Relaxed crystal structures

KCu3Te2 (C2/m), relaxed in PBE:
{"group": "C2/m", "cell": {"a": 16.624, "b": 4.275, "c": 8.773, "beta": 111.07}, "sites": [["K", "4i", 0.1321, 0, 0.0462], ["Cu", "4i", 0.0859, 0, 0.4127], ["Cu", "4i", 0.3002, 0, 0.5233], ["Cu", "4i", 0.4172, 0, 0.4084], ["Te", "4i", 0.2026, 0, 0.698], ["Te", "4i", 0.4789, 0, 0.7523]]}

KCuO2 (Cmcm), relaxed in PBE:
{"group": "Cmcm", "cell": {"a": 5.002, "b": 11.941, "c": 5.465}, "sites": [["K", "4c", 0, 0.3173, 0.25], ["Cu", "4a", 0, 0, 0], ["O", "4c", 0, 0.1022, 0.25], ["O", "4c", 0, 0.8963, 0.25]]}

KCuH2 (I4/mcm), relaxed in PBE:
{"group": "I4/mcm", "cell": {"a": 6.082, "c": 7.159}, "sites": [["K", "4a", 0, 0, 0.25], ["Cu", "4d", 0, 0.5, 0], ["H", "8h", 0.1805, 0.6805, 0]]}

KCuSe (Pnma), relaxed in PBE:
{"group": "Pnma", "cell": {"a": 11.839, "b": 5.415, "c": 6.32}, "sites": [["K", "4c", 0.3576, 0.25, 1.0068], ["Cu", "4a", 0, 0, 0], ["Se", "4c", 0.1028, 0.25, 0.2187]]}

KCu3S2 (R-3m), relaxed in PBE:
{"group": "R-3m", "cell": {"a": 5.233, "c": 19.69}, "sites": [["K", "3b", 0, 0, 0.5], ["Cu", "9e", 0.5, 0, 0], ["S", "6c", 0, 0, 0.2531]]}
